Relaxed structures from a DFT study of an adlayer of (CH3)3CN on Si-terminated tetragonal WSi2(112)

They can include metastable forms and reference structures, such as a clean host or a free molecule. Learned potentials proposed many of the starting structures, and made any amorphous part.

A slab (C24H54N6Si80W32), relaxed in rev-vdW-DF2 with the first 64 atoms held:
196
Lattice="12.8777 0 0 -0.055 12.8776 0 0 0 27.5" pbc="T T F"
Si 3.079 3.092 6
Si 9.518 3.092 6
Si 6.285 6.311 6
Si 12.723 6.311 6
Si 3.051 9.531 6
Si 9.49 9.531 6
Si 6.257 12.75 6
Si 12.696 12.75 6
Si 5.51 2.3 6.67
Si 11.949 2.3 6.67
Si 2.277 5.519 6.67
Si 8.715 5.519 6.67
Si 5.482 8.739 6.67
Si 11.921 8.739 6.67
Si 2.249 11.958 6.67
Si 8.688 11.958 6.67
W 1.479 1.485 7.322
W 7.918 1.485 7.322
W 4.685 4.705 7.322
W 11.123 4.705 7.322
W 1.451 7.924 7.322
W 7.89 7.924 7.322
W 4.657 11.144 7.322
W 11.096 11.144 7.322
Si 3.887 0.671 7.973
Si 10.326 0.671 7.973
Si 0.654 3.89 7.973
Si 7.093 3.89 7.973
Si 3.86 7.109 7.973
Si 10.299 7.109 7.973
Si 0.626 10.329 7.973
Si 7.065 10.329 7.973
Si 3.085 3.098 8.643
Si 9.524 3.098 8.643
Si 6.29 6.317 8.643
Si 12.729 6.317 8.643
Si 3.057 9.537 8.643
Si 9.496 9.537 8.643
Si 6.263 12.756 8.643
Si 12.702 12.756 8.643
W 5.493 2.283 9.294
W 11.932 2.283 9.294
W 2.26 5.503 9.294
W 8.699 5.503 9.294
W 5.465 8.722 9.294
W 11.904 8.722 9.294
W 2.232 11.941 9.294
W 8.671 11.941 9.294
Si 1.462 1.469 9.946
Si 7.901 1.469 9.946
Si 4.668 4.688 9.946
Si 11.107 4.688 9.946
Si 1.435 7.907 9.946
Si 7.874 7.907 9.946
Si 4.64 11.127 9.946
Si 11.079 11.127 9.946
Si 3.893 0.676 10.616
Si 10.332 0.676 10.616
Si 0.66 3.896 10.616
Si 7.099 3.896 10.616
Si 3.866 7.115 10.616
Si 10.304 7.115 10.616
Si 0.632 10.335 10.616
Si 7.071 10.335 10.616
W 3.077 3.091 11.336
W 9.52 3.082 11.272
W 6.271 6.317 11.293
W 12.738 6.302 11.32
W 3.049 9.539 11.322
W 9.479 9.542 11.329
W 6.248 12.746 11.289
W 12.724 12.749 11.316
Si 11.981 2.277 11.816
Si 11.925 8.739 11.85
Si 5.497 2.314 11.893
Si 2.261 5.525 11.919
Si 8.697 5.517 11.898
Si 5.457 8.752 11.875
Si 8.68 11.937 11.899
Si 2.258 11.973 11.92
Si 7.92 1.494 12.574
Si 1.498 1.508 12.735
Si 4.695 4.728 12.677
Si 11.083 4.701 12.709
Si 1.449 7.945 12.718
Si 7.886 7.908 12.695
Si 4.674 11.148 12.678
Si 11.076 11.124 12.741
W 3.939 0.694 13.189
W 10.324 0.682 13.173
W 0.665 3.889 13.211
W 7.126 3.924 13.169
W 3.859 7.116 13.184
W 10.278 7.098 13.167
W 0.657 10.369 13.186
W 7.051 10.375 13.198
Si 9.398 3.061 13.895
Si 3.03 3.249 13.928
Si 6.24 6.233 13.937
Si 12.595 6.439 13.901
Si 2.998 9.681 13.926
Si 6.234 12.738 13.913
Si 12.575 12.863 13.86
Si 9.617 9.421 13.965
Si 11.699 2.557 14.21
Si 5.721 8.553 14.309
Si 11.97 8.756 14.285
Si 5.813 2.208 14.352
Si 8.579 12.184 14.384
Si 2.442 5.463 14.475
Si 2.484 11.914 14.463
Si 8.877 5.582 14.704
N 4.086 2.172 14.93
N 4.012 8.573 14.947
N 0.665 5.418 15.045
N 8.529 10.443 15.012
N 0.708 11.928 15.023
H 1.769 7.508 15.976
H 1.944 1.13 16.071
H 1.763 9.256 16.138
H 11.475 10.59 16.063
H 11.273 4.139 16.19
H 6.968 8.424 16.211
H 6.179 11.114 16.196
H 1.888 2.872 16.273
N 9.08 5.517 16.323
H 11.401 0.153 16.413
C 3.865 2.02 16.418
H 3.953 6.206 16.402
C 3.698 8.369 16.412
H 4.175 12.74 16.43
H 7.939 3.007 16.545
H 12.757 3.132 16.462
C 0.209 5.285 16.531
H 11.224 6.457 16.521
H 8.679 8.107 16.517
C 8.171 10.237 16.485
C 0.297 11.822 16.508
C 2.368 1.961 16.646
H 4.186 4.172 16.624
C 2.192 8.338 16.553
H 0.027 9.665 16.588
H 12.87 1.106 16.693
C 12.222 4.048 16.743
H 12.72 7.446 16.709
H 4.095 10.499 16.721
C 12.334 10.586 16.741
H 5.653 0.854 16.838
H 6.499 5.165 16.832
H 5.417 7.114 16.815
C 7.844 8.78 16.773
H 7.412 12.243 16.808
C 12.377 0.155 16.921
C 4.329 7.089 16.937
C 7.046 11.202 16.861
C 4.561 0.77 16.956
C 12.236 6.494 16.956
C 4.491 3.235 17.109
H 5.586 3.175 17.053
H 2.197 4.523 17.081
H 2.146 10.87 17.149
H 9.787 11.558 17.14
H 9.583 2.969 17.227
C 4.279 9.536 17.216
H 5.359 9.41 17.334
H 10.112 9.801 17.339
C 8.559 3.339 17.393
C 9.348 10.582 17.393
C 1.511 11.71 17.435
C 8.542 4.879 17.504
C 1.425 5.195 17.463
H 2.126 12.609 17.467
H 1.885 6.17 17.635
H 1.89 8.252 17.608
H 2.121 1.846 17.713
C 7.098 5.347 17.735
H 11.966 3.965 17.811
H 7.627 8.657 17.846
H 11.973 10.589 17.779
H 7.092 6.424 17.946
H 6.73 11.019 17.898
H 12.201 0.117 18.008
H 4.348 0.662 18.032
H 4.113 6.975 18.011
H 12.116 6.461 18.052
H 4.202 3.272 18.172
H 3.834 9.562 18.224
H 8.171 2.871 18.315
H 1.097 4.806 18.44
H 8.993 10.627 18.435
H 1.147 11.517 18.457
H 6.629 4.827 18.587
H 10.385 4.92 18.698
C 9.358 5.301 18.745
H 9.403 6.4 18.805
H 8.891 4.917 19.666

A slab (C28H63N7Si80W32), relaxed in rev-vdW-DF2 with the first 64 atoms held:
210
Lattice="12.8777 0 0 -0.055 12.8776 0 0 0 27.5" pbc="T T F"
Si 3.079 3.092 6
Si 9.518 3.092 6
Si 6.285 6.311 6
Si 12.723 6.311 6
Si 3.051 9.531 6
Si 9.49 9.531 6
Si 6.257 12.75 6
Si 12.696 12.75 6
Si 5.51 2.3 6.67
Si 11.949 2.3 6.67
Si 2.277 5.519 6.67
Si 8.715 5.519 6.67
Si 5.482 8.739 6.67
Si 11.921 8.739 6.67
Si 2.249 11.958 6.67
Si 8.688 11.958 6.67
W 1.479 1.485 7.322
W 7.918 1.485 7.322
W 4.685 4.705 7.322
W 11.123 4.705 7.322
W 1.451 7.924 7.322
W 7.89 7.924 7.322
W 4.657 11.144 7.322
W 11.096 11.144 7.322
Si 3.887 0.671 7.973
Si 10.326 0.671 7.973
Si 0.654 3.89 7.973
Si 7.093 3.89 7.973
Si 3.86 7.109 7.973
Si 10.299 7.109 7.973
Si 0.626 10.329 7.973
Si 7.065 10.329 7.973
Si 3.085 3.098 8.643
Si 9.524 3.098 8.643
Si 6.29 6.317 8.643
Si 12.729 6.317 8.643
Si 3.057 9.537 8.643
Si 9.496 9.537 8.643
Si 6.263 12.756 8.643
Si 12.702 12.756 8.643
W 5.493 2.283 9.294
W 11.932 2.283 9.294
W 2.26 5.503 9.294
W 8.699 5.503 9.294
W 5.465 8.722 9.294
W 11.904 8.722 9.294
W 2.232 11.941 9.294
W 8.671 11.941 9.294
Si 1.462 1.469 9.946
Si 7.901 1.469 9.946
Si 4.668 4.688 9.946
Si 11.107 4.688 9.946
Si 1.435 7.907 9.946
Si 7.874 7.907 9.946
Si 4.64 11.127 9.946
Si 11.079 11.127 9.946
Si 3.893 0.676 10.616
Si 10.332 0.676 10.616
Si 0.66 3.896 10.616
Si 7.099 3.896 10.616
Si 3.866 7.115 10.616
Si 10.304 7.115 10.616
Si 0.632 10.335 10.616
Si 7.071 10.335 10.616
W 3.075 3.087 11.343
W 9.534 3.08 11.315
W 6.276 6.314 11.29
W 12.738 6.315 11.315
W 3.063 9.538 11.29
W 9.48 9.533 11.309
W 6.251 12.742 11.296
W 12.698 12.759 11.28
Si 5.471 8.756 11.846
Si 5.479 2.291 11.899
Si 11.952 2.303 11.907
Si 2.259 5.527 11.916
Si 8.71 5.515 11.931
Si 11.919 8.746 11.866
Si 8.702 11.936 11.851
Si 2.245 11.97 11.891
Si 7.933 1.501 12.61
Si 1.493 1.487 12.696
Si 4.701 4.739 12.668
Si 7.895 7.886 12.696
Si 1.448 7.961 12.696
Si 4.671 11.164 12.676
Si 11.087 11.161 12.695
Si 11.114 4.68 12.792
W 10.341 0.667 13.168
W 0.665 3.894 13.23
W 7.108 3.904 13.163
W 10.296 7.117 13.194
W 3.866 7.165 13.161
W 0.642 10.394 13.151
W 7.07 10.355 13.167
W 3.886 0.636 13.263
Si 2.971 9.762 13.821
Si 3.014 3.226 13.943
Si 9.444 3.218 13.947
Si 6.274 6.237 13.941
Si 12.643 6.507 13.87
Si 9.66 9.424 13.875
Si 6.213 12.7 13.935
Si 12.65 12.715 13.885
Si 5.728 8.569 14.247
Si 5.796 2.177 14.309
Si 11.991 8.83 14.335
Si 8.55 12.117 14.266
Si 12.178 2.119 14.432
Si 2.511 5.496 14.409
N 4.015 8.703 14.848
Si 8.984 5.544 14.902
N 8.595 10.411 14.936
Si 2.109 12.168 14.853
N 10.417 2.069 14.996
N 4.114 2.201 14.951
N 0.785 5.572 15.012
H 7.951 1.109 15.749
H 1.819 7.866 15.914
H 10.117 12.352 15.969
H 8.294 7.974 16.118
H 11.586 4.365 16.174
H 1.824 9.627 16.198
H 2.11 3.188 16.298
C 3.75 8.676 16.337
H 6.737 8.832 16.272
C 9.986 1.609 16.396
H 8.17 2.764 16.396
H 4.493 4.393 16.367
H 4.064 6.525 16.435
C 8.471 10.104 16.422
H 11.64 0.254 16.522
C 8.471 1.71 16.507
C 4.034 2.251 16.467
N 9.001 5.224 16.508
C 0.432 5.583 16.51
H 11.414 6.671 16.527
C 2.252 8.671 16.52
H 5.386 10.084 16.516
N 1.986 12.092 16.481
H 2.059 1.432 16.567
H 0.178 3.447 16.64
H 12.842 7.751 16.566
C 7.769 8.79 16.636
H 12.42 11.191 16.552
H 6.765 11.461 16.602
C 10.551 0.231 16.658
H 10.311 8.975 16.709
H 10.551 10.722 16.728
H 3.787 10.824 16.731
H 4.164 0.102 16.792
H 5.753 0.954 16.826
C 2.575 2.357 16.841
H 5.885 3.368 16.755
C 12.485 4.369 16.803
H 6.947 6.58 16.836
C 4.804 3.494 16.923
C 12.44 6.788 16.904
H 5.463 7.503 16.894
C 4.39 9.931 16.941
H 2.493 4.963 16.985
C 4.378 7.442 16.951
C 9.869 9.931 17.025
C 4.685 1.018 17.094
C 7.7 11.221 17.128
H 8.291 12.137 17.211
H 10.278 3.506 17.386
C 1.677 5.556 17.411
H 8.144 1.364 17.5
C 10.556 2.461 17.516
H 0.305 9.891 17.464
C 0.027 10.949 17.505
H 0.303 0.961 17.571
H 11.639 2.341 17.59
H 2.058 6.553 17.625
H 1.986 8.515 17.575
H 6.4 5.148 17.69
H 7.729 8.567 17.709
C 1.243 11.87 17.712
H 10.295 12.805 17.696
C 7.076 6.007 17.753
H 2.457 2.544 17.918
H 12.167 4.403 17.855
C 8.528 5.527 17.851
H 9.626 7.435 17.913
H 4.639 3.664 18
H 12.389 6.825 18.004
H 4.109 7.371 18.016
H 4.497 9.826 18.031
H 9.802 9.923 18.125
H 7.44 10.898 18.149
H 4.626 1.106 18.192
C 0.778 0.321 18.323
H 12.176 11.064 18.322
H 7.937 3.477 18.431
H 1.406 5.09 18.372
H 10.128 2.094 18.46
C 9.439 6.564 18.545
H 6.775 6.614 18.623
H 2.423 10.239 18.624
H 1.599 0.885 18.781
H 10.409 6.101 18.775
C 2.128 11.271 18.831
C 8.461 4.343 18.854
H 3.037 11.876 18.968
H 0.04 0.102 19.11
H 9.447 4.032 19.213
H 8.994 6.901 19.497
H 7.888 4.686 19.73
H 1.564 11.275 19.778

A slab (C28H63N7Si80W32), relaxed in rev-vdW-DF2 with the first 64 atoms held:
210
Lattice="12.8777 0 0 -0.055 12.8776 0 0 0 27.5" pbc="T T F"
Si 3.079 3.092 6
Si 9.518 3.092 6
Si 6.285 6.311 6
Si 12.723 6.311 6
Si 3.051 9.531 6
Si 9.49 9.531 6
Si 6.257 12.75 6
Si 12.696 12.75 6
Si 5.51 2.3 6.67
Si 11.949 2.3 6.67
Si 2.277 5.519 6.67
Si 8.715 5.519 6.67
Si 5.482 8.739 6.67
Si 11.921 8.739 6.67
Si 2.249 11.958 6.67
Si 8.688 11.958 6.67
W 1.479 1.485 7.322
W 7.918 1.485 7.322
W 4.685 4.705 7.322
W 11.123 4.705 7.322
W 1.451 7.924 7.322
W 7.89 7.924 7.322
W 4.657 11.144 7.322
W 11.096 11.144 7.322
Si 3.887 0.671 7.973
Si 10.326 0.671 7.973
Si 0.654 3.89 7.973
Si 7.093 3.89 7.973
Si 3.86 7.109 7.973
Si 10.299 7.109 7.973
Si 0.626 10.329 7.973
Si 7.065 10.329 7.973
Si 3.085 3.098 8.643
Si 9.524 3.098 8.643
Si 6.29 6.317 8.643
Si 12.729 6.317 8.643
Si 3.057 9.537 8.643
Si 9.496 9.537 8.643
Si 6.263 12.756 8.643
Si 12.702 12.756 8.643
W 5.493 2.283 9.294
W 11.932 2.283 9.294
W 2.26 5.503 9.294
W 8.699 5.503 9.294
W 5.465 8.722 9.294
W 11.904 8.722 9.294
W 2.232 11.941 9.294
W 8.671 11.941 9.294
Si 1.462 1.469 9.946
Si 7.901 1.469 9.946
Si 4.668 4.688 9.946
Si 11.107 4.688 9.946
Si 1.435 7.907 9.946
Si 7.874 7.907 9.946
Si 4.64 11.127 9.946
Si 11.079 11.127 9.946
Si 3.893 0.676 10.616
Si 10.332 0.676 10.616
Si 0.66 3.896 10.616
Si 7.099 3.896 10.616
Si 3.866 7.115 10.616
Si 10.304 7.115 10.616
Si 0.632 10.335 10.616
Si 7.071 10.335 10.616
W 3.072 3.094 11.337
W 9.532 3.084 11.307
W 6.274 6.315 11.278
W 12.741 6.319 11.314
W 3.051 9.542 11.308
W 9.486 9.53 11.325
W 6.254 12.748 11.287
W 12.711 12.75 11.349
Si 5.462 8.751 11.839
Si 5.498 2.316 11.868
Si 11.94 2.301 11.922
Si 2.261 5.531 11.904
Si 8.7 5.527 11.928
Si 11.93 8.74 11.853
Si 8.708 11.926 11.854
Si 2.247 11.97 11.914
Si 7.937 1.505 12.599
Si 1.497 1.507 12.696
Si 4.693 4.733 12.658
Si 7.888 7.889 12.687
Si 1.473 7.956 12.694
Si 4.675 11.149 12.659
Si 11.1 4.691 12.774
Si 11.097 11.145 12.758
W 7.1 3.91 13.139
W 10.328 0.644 13.19
W 3.93 0.697 13.184
W 0.64 3.923 13.218
W 3.886 7.118 13.152
W 10.284 7.128 13.191
W 0.694 10.334 13.199
W 7.039 10.354 13.168
Si 2.979 3.217 13.943
Si 9.417 3.289 13.937
Si 6.278 6.209 13.928
Si 12.627 6.479 13.861
Si 9.595 9.423 13.944
Si 3.042 9.685 13.902
Si 6.213 12.717 13.906
Si 12.611 12.844 13.983
Si 5.731 8.525 14.239
Si 5.782 2.208 14.278
Si 11.897 8.848 14.294
Si 8.518 12.117 14.273
Si 12.089 2.206 14.449
Si 2.505 5.465 14.398
Si 2.509 11.915 14.44
N 4.099 2.187 14.925
Si 9.113 5.562 14.926
N 4.051 8.585 14.926
N 10.305 2.096 14.99
N 0.772 5.537 15.007
N 8.503 10.422 14.993
N 0.804 11.912 15.115
H 7.723 1.491 15.721
H 1.859 7.435 15.951
H 1.747 9.171 15.992
H 11.524 4.32 16.105
H 8.283 7.977 16.088
H 6.629 8.631 16.122
H 11.57 10.766 16.211
H 10.756 12.677 16.166
H 2.062 1.149 16.251
H 3.936 6.207 16.324
H 6.25 11.131 16.338
H 9.014 12.563 16.301
C 9.773 1.712 16.38
C 3.989 2.061 16.423
H 1.997 2.899 16.422
H 8.105 3.118 16.396
C 3.723 8.369 16.381
C 8.167 10.115 16.448
H 4.306 12.787 16.411
C 8.288 2.037 16.488
N 9.188 5.31 16.547
C 0.399 5.489 16.499
H 12.821 7.654 16.541
C 2.218 8.315 16.487
H 12.631 0.926 16.553
H 0.088 3.36 16.599
H 4.324 4.217 16.566
H 11.394 6.585 16.584
C 7.626 8.713 16.575
H 0.009 9.663 16.631
C 0.55 11.765 16.632
C 9.942 0.237 16.657
C 12.411 4.296 16.748
H 5.405 7.086 16.738
H 4.293 10.466 16.736
H 5.794 0.889 16.785
C 2.52 1.999 16.768
H 6.972 6.419 16.837
C 4.708 0.812 16.934
H 5.754 3.233 16.896
C 12.434 6.704 16.92
C 4.326 7.07 16.877
H 2.346 10.595 16.936
C 12.442 10.636 16.86
C 4.666 3.289 17.043
H 2.407 4.736 16.962
H 10.131 9.355 16.962
C 7.13 11.103 16.992
H 7.506 12.126 17.098
C 4.324 9.493 17.242
C 0.055 0.173 17.294
C 9.42 10.109 17.325
H 10.292 3.514 17.402
C 1.618 5.336 17.427
H 9.926 11.066 17.364
C 1.837 11.442 17.375
H 2.527 12.291 17.401
H 7.929 1.703 17.477
C 10.464 2.447 17.512
H 1.887 8.282 17.535
H 5.363 9.268 17.486
H 11.531 2.224 17.567
H 7.513 8.453 17.633
H 9.987 0.076 17.745
H 6.646 4.906 17.665
H 2.05 6.284 17.74
H 9.634 7.596 17.743
H 12.073 4.336 17.792
C 7.17 5.866 17.756
H 0.805 0.636 17.941
H 2.374 1.906 17.854
C 8.677 5.624 17.873
H 12.114 10.62 17.911
H 12.016 12.821 17.926
H 4.526 0.699 18.016
H 12.428 6.76 18.02
H 4.126 6.937 17.952
H 6.815 10.775 17.994
H 4.463 3.345 18.125
H 3.781 9.571 18.196
H 1.298 4.804 18.336
H 9.136 9.837 18.353
H 1.583 11.184 18.418
H 10.011 2.116 18.457
C 9.432 6.827 18.488
H 6.752 6.406 18.623
H 8.296 3.597 18.685
H 10.4 6.492 18.886
C 8.797 4.53 18.968
H 9.838 4.317 19.242
H 8.865 7.27 19.325
H 8.295 4.919 19.87

A slab (C28H63N7Si80W32), relaxed in rev-vdW-DF2 with the first 64 atoms held:
210
Lattice="12.8777 0 0 -0.055 12.8776 0 0 0 27.5" pbc="T T F"
Si 3.079 3.092 6
Si 9.518 3.092 6
Si 6.285 6.311 6
Si 12.723 6.311 6
Si 3.051 9.531 6
Si 9.49 9.531 6
Si 6.257 12.75 6
Si 12.696 12.75 6
Si 5.51 2.3 6.67
Si 11.949 2.3 6.67
Si 2.277 5.519 6.67
Si 8.715 5.519 6.67
Si 5.482 8.739 6.67
Si 11.921 8.739 6.67
Si 2.249 11.958 6.67
Si 8.688 11.958 6.67
W 1.479 1.485 7.322
W 7.918 1.485 7.322
W 4.685 4.705 7.322
W 11.123 4.705 7.322
W 1.451 7.924 7.322
W 7.89 7.924 7.322
W 4.657 11.144 7.322
W 11.096 11.144 7.322
Si 3.887 0.671 7.973
Si 10.326 0.671 7.973
Si 0.654 3.89 7.973
Si 7.093 3.89 7.973
Si 3.86 7.109 7.973
Si 10.299 7.109 7.973
Si 0.626 10.329 7.973
Si 7.065 10.329 7.973
Si 3.085 3.098 8.643
Si 9.524 3.098 8.643
Si 6.29 6.317 8.643
Si 12.729 6.317 8.643
Si 3.057 9.537 8.643
Si 9.496 9.537 8.643
Si 6.263 12.756 8.643
Si 12.702 12.756 8.643
W 5.493 2.283 9.294
W 11.932 2.283 9.294
W 2.26 5.503 9.294
W 8.699 5.503 9.294
W 5.465 8.722 9.294
W 11.904 8.722 9.294
W 2.232 11.941 9.294
W 8.671 11.941 9.294
Si 1.462 1.469 9.946
Si 7.901 1.469 9.946
Si 4.668 4.688 9.946
Si 11.107 4.688 9.946
Si 1.435 7.907 9.946
Si 7.874 7.907 9.946
Si 4.64 11.127 9.946
Si 11.079 11.127 9.946
Si 3.893 0.676 10.616
Si 10.332 0.676 10.616
Si 0.66 3.896 10.616
Si 7.099 3.896 10.616
Si 3.866 7.115 10.616
Si 10.304 7.115 10.616
Si 0.632 10.335 10.616
Si 7.071 10.335 10.616
W 3.084 3.106 11.288
W 9.52 3.104 11.344
W 6.295 6.289 11.268
W 12.719 6.322 11.298
W 3.054 9.517 11.32
W 9.472 9.531 11.338
W 6.262 12.754 11.265
W 12.686 12.771 11.324
Si 5.516 2.312 11.798
Si 8.709 5.528 11.903
Si 5.515 8.662 11.855
Si 11.933 8.722 11.912
Si 2.264 11.93 11.889
Si 8.662 11.928 11.887
Si 11.956 2.307 11.956
Si 2.251 5.523 11.986
Si 7.925 1.496 12.636
Si 4.719 4.704 12.62
Si 4.616 11.202 12.592
Si 11.14 4.731 12.698
Si 7.848 7.946 12.709
Si 1.537 7.973 12.747
Si 11.086 11.18 12.677
Si 1.458 1.457 12.758
W 3.947 0.711 13.118
W 0.656 10.386 13.149
W 10.287 0.691 13.227
W 0.692 3.893 13.238
W 7.076 3.92 13.187
W 3.922 7.018 13.17
W 10.304 7.127 13.204
W 6.983 10.356 13.171
Si 3.143 3.001 13.791
Si 0.11 6.263 13.856
Si 6.233 6.301 13.914
Si 6.204 12.715 13.88
Si 9.58 3.027 13.971
Si 4.605 9.263 14.043
Si 9.541 9.434 13.97
Si 12.805 12.689 13.961
Si 5.623 2.213 14.189
Si 8.485 12.157 14.331
Si 8.52 5.796 14.383
Si 11.842 9.067 14.36
Si 11.85 2.53 14.491
Si 2.205 12.286 14.49
N 11.895 7.307 14.88
Si 2.412 9.879 14.851
N 8.483 4.055 15
N 8.427 10.455 15.004
N 11.767 0.773 15.063
N 2.562 3.991 15.153
Si 3.229 5.778 15.322
H 2.841 1.228 15.661
H 1.123 1.74 15.723
H 7.796 1.663 15.921
H 8.084 7.994 15.947
H 6.459 8.669 15.875
H 11.367 11.136 16.014
N 2.441 11.279 15.953
C 2.087 1.773 16.24
H 11.794 4.948 16.181
H 6.064 11.088 16.177
H 9.337 12.614 16.322
H 4.518 2.323 16.384
C 11.836 7.104 16.385
C 7.406 8.709 16.431
C 7.986 10.118 16.423
C 11.47 0.357 16.516
H 9.648 1.471 16.473
H 6.383 2.54 16.544
C 2.551 3.19 16.474
C 8.167 3.77 16.463
H 6.298 4.915 16.46
H 0.524 5.653 16.458
H 9.772 6.496 16.483
H 0.093 11.712 16.526
H 4.64 12.709 16.534
C 7.466 2.416 16.649
H 0.895 8.061 16.644
H 10.016 8.23 16.553
C 12.343 5.728 16.729
C 11.891 11.806 16.71
C 9.995 0.502 16.821
H 10.294 3.314 16.753
H 4.637 9.915 16.809
N 3.462 6.075 16.885
C 10.422 7.28 16.89
H 12.392 9.171 16.878
C 6.914 11.099 16.869
H 7.292 12.132 16.932
C 3.984 3.063 16.998
H 4.516 4.014 16.971
C 7.241 4.847 17.022
H 7.717 5.839 17.019
C 12.751 8.142 17.047
H 10.106 9.967 17.035
H 0.569 3.657 17.142
H 2.007 1.271 17.207
C 9.474 3.825 17.271
H 3.121 9.197 17.347
C 3.086 11.356 17.292
H 11.945 2.322 17.369
H 9.788 4.86 17.435
C 1.593 3.757 17.512
H 4.988 8.029 17.53
H 7.226 8.385 17.463
C 3.807 10.037 17.513
C 9.133 10.223 17.453
C 4.092 12.507 17.466
H 0.346 1.118 17.599
C 12.15 1.26 17.556
H 7.643 2.028 17.664
H 1.799 4.798 17.749
H 11.69 11.477 17.742
H 3.66 0.551 17.785
H 12.251 5.544 17.812
H 9.809 0.426 17.902
H 6.563 10.808 17.87
H 9.206 11.234 17.864
H 3.983 2.682 18.03
H 10.395 7.247 17.991
H 7.005 4.594 18.068
H 5.904 6.652 18.135
H 12.791 7.97 18.133
H 4.82 12.246 18.248
H 9.337 3.356 18.257
C 3.756 6.396 18.26
C 5.02 7.276 18.314
H 8.932 9.542 18.293
H 1.318 10.611 18.339
H 1.419 12.387 18.288
H 1.677 3.152 18.43
H 2.235 7.984 18.364
C 2.008 11.467 18.385
H 4.201 9.97 18.537
H 11.747 1.014 18.55
H 4.964 4.647 18.894
C 2.56 7.109 18.929
H 1.702 6.423 19.008
C 4.077 5.205 19.215
H 3.24 4.507 19.327
H 5.141 7.764 19.296
H 2.489 11.472 19.377
H 2.829 7.432 19.948
H 4.296 5.625 20.209
